Relaxed crystal structures

Co2CrGa (Fm-3m), relaxed in PBE:
{"group": "Fm-3m", "cell": {"a": 5.722}, "sites": [["Co", "8c", 0.25, 0.25, 0.25], ["Cr", "4a", 0, 0, 0], ["Ga", "4b", 0.5, 0.5, 0.5]]}

Nb2Co4GaSn (R-3m), relaxed in PBE:
{"group": "R-3m", "cell": {"a": 4.29, "c": 21.123}, "sites": [["Ga", "3a", 0, 0, 0], ["Sn", "3b", 0, 0, 0.5], ["Nb", "6c", 0, 0, 0.2527], ["Co", "6c", 0, 0, 0.1212], ["Co", "6c", 0, 0, 0.3725]]}

Fe2Co4NiGa3 (R-3m), relaxed in PBEsol:
{"group": "R-3m", "cell": {"a": 3.99, "c": 24.619}, "sites": [["Ni", "3a", 0, 0, 0], ["Fe", "6c", 0, 0, 0.1006], ["Co", "6c", 0, 0, 0.1995], ["Ga", "6c", 0, 0, 0.2979], ["Co", "6c", 0, 0, 0.401], ["Ga", "3b", 0, 0, 0.5]]}

Fe3Co4NiGa2 (R3m), relaxed in PBEsol:
{"group": "R3m", "cell": {"a": 3.99, "c": 24.45}, "sites": [["Co", "3a", 0, 0, 0], ["Ga", "3a", 0, 0, 0.1003], ["Ni", "3a", 0, 0, 0.2004], ["Fe", "3a", 0, 0, 0.3006], ["Co", "3a", 0, 0, 0.3985], ["Fe", "3a", 0, 0, 0.4987], ["Co", "3a", 0, 0, 0.6013], ["Fe", "3a", 0, 0, 0.7005], ["Co", "3a", 0, 0, 0.8004], ["Ga", "3a", 0, 0, 0.9]]}

Fe3Co4NiGa2 (R-3m), relaxed in PBEsol:
{"group": "R-3m", "cell": {"a": 3.994, "c": 24.333}, "sites": [["Ni", "3a", 0, 0, 0], ["Ga", "6c", 0, 0, 0.0997], ["Co", "6c", 0, 0, 0.1999], ["Fe", "6c", 0, 0, 0.2992], ["Co", "6c", 0, 0, 0.3977], ["Fe", "3b", 0, 0, 0.5]]}
